Relaxed point defects in MoSiGe (Cmcm)

Each is one defect in a periodic cell, named by the atoms that it adds and removes. Nearby atoms may have rearranged, and its site needn't be the most stable one. Unless it was free, the lattice is the bulk crystal's, which may come from another functional.

One interstitial H atom (Ge12HMo12Si12), relaxed in r2SCAN with the lattice free:
37
Lattice="-0.0034 8.0161 0.0001 6.9399 4.0052 4.616 -13.8687 -16.0268 -18.4756" pbc="T T T"
Si -9.25 -12.728 -15.031
Mo -9.246 -10.066 -15.033
Ge -9.25 -7.333 -15.035
Mo -6.944 -9.99 -12.728
Ge -9.256 -8.722 -12.725
Si -6.939 -7.33 -12.722
Mo -9.259 -5.993 -12.724
Ge -6.953 -4.726 -12.734
Si -9.258 -3.329 -12.724
H -5.659 -2.851 -11.719
Si -6.944 -8.709 -10.406
Ge -4.626 -7.329 -10.421
Mo -6.942 -6.05 -10.411
Si -4.61 -4.726 -10.397
Mo -4.625 -2.044 -10.413
Ge -7.024 -3.358 -10.332
Mo -4.626 -5.994 -8.107
Si -4.626 -3.328 -8.106
Ge -4.631 -0.704 -8.11
Ge -2.307 -3.33 -5.807
Si -2.342 -0.716 -5.804
Mo -2.32 1.958 -5.797
Mo -2.323 -1.989 -3.485
Ge 0.004 -0.724 -3.464
Si -2.325 0.675 -3.478
Mo 0.002 2.02 -3.486
Ge -2.284 3.28 -3.477
Si -0.002 4.685 -3.489
Si 2.299 -0.722 -1.211
Ge -0.008 0.68 -1.173
Mo 2.305 1.956 -1.178
Si -0.006 3.304 -1.173
Ge 2.304 4.689 -1.179
Mo -0.009 5.964 -1.178
Si 2.439 8.631 1.002
Ge 2.315 3.318 1.12
Mo 2.309 6.041 1.128
